Monoclinic BaMgH2O2At2 from first principles

This crystal was modelled from CaHOAt (C2/m; itself a constructed crystal) by replacing 50% of the Ca by Ba in an ordered pattern, then replacing Ca by Mg.

The geometry is from HSE06 (our DFT code, 620 eV cutoff) under symmetry constraints. Values from r2SCAN (our DFT code) and the machine-learned potential PET-MAD-S 1.6+D3(BJ) follow a separate relaxation.

Computing times, on virtual CPUs of a shared AMD EPYC server
Method | k-points | One run
HSE06 (our DFT code) | 4×4×3 | 2.5 min on 2 CPUs
r2SCAN (our DFT code) | 6×6×4 | 2.2 min on 1 CPU
r2SCAN+rVV10 (VASP) | 6×6×4 | not given
rMGGAC (VASP) | 6×6×4 | not given
DSH (VASP) | 3×3×2 | not given
PET-MAD-S 1.6+D3(BJ) | n/a | under 1 s on 1 CPU
One run is the wall time to compute the 8-atom cell from scratch, at fixed geometry with those k-points, plus any analysis of its bands, orbitals and charges, which differs between methods. One run of DSH (VASP) leaves out the run for its permittivity. Semilocal runs correct the energies, forces and stresses of HSE06 (our DFT code) for a coarse k-mesh, and a single run's time leaves them out.

An atom moved by 0.9 Å as the cell relaxed, so its bonds may not be those that it was built with. Spin-orbit coupling splits the 6p bands of At by 2 eV or more, so the gaps, masses and densities of states of a method without it are rough. The HSE06 k-mesh is coarse, which can put its gap about 0.05 eV off.

data_BaMgH2O2At2
_symmetry_space_group_name_H-M 'Cm'
_symmetry_Int_Tables_number 8
_cell_length_a 13.962
_cell_length_b 4.317
_cell_length_c 6.876
_cell_angle_alpha 90
_cell_angle_beta 107.54
_cell_angle_gamma 90
loop_
_atom_site_label
_atom_site_fract_x
_atom_site_fract_y
_atom_site_fract_z
H1 0.5924 0 0.3997
H2 0.3563 0 0.4478
O1 0.6609 0 0.3964
O2 0.3081 0 0.5234
Ba1 0.8228 0 0.7313
Mg1 0.1689 0 0.3357
At1 0.9451 0 0.2723
At2 0.1455 0 0.8933

Band gap (eV): HSE06 gives 3.22, r2SCAN gives 2.92
Formation energy (eV/atom): HSE06 gives −1.787, r2SCAN gives −1.809
Volume per atom (Å³): HSE06 gives 24.70, r2SCAN gives 24.34, PET-MAD-S 1.6+D3(BJ) gives 23.64
Bulk modulus (GPa): PET-MAD-S 1.6+D3(BJ) gives 21
Harmonic-mean electron mass (m_e): r2SCAN gives 0.273

In HSE06 the gap is indirect. The hybrid DSH in the program VASP disagrees on the band gap, giving 4.43 eV.

At 0 K, HSE06 finds no imaginary vibration at the zone centre.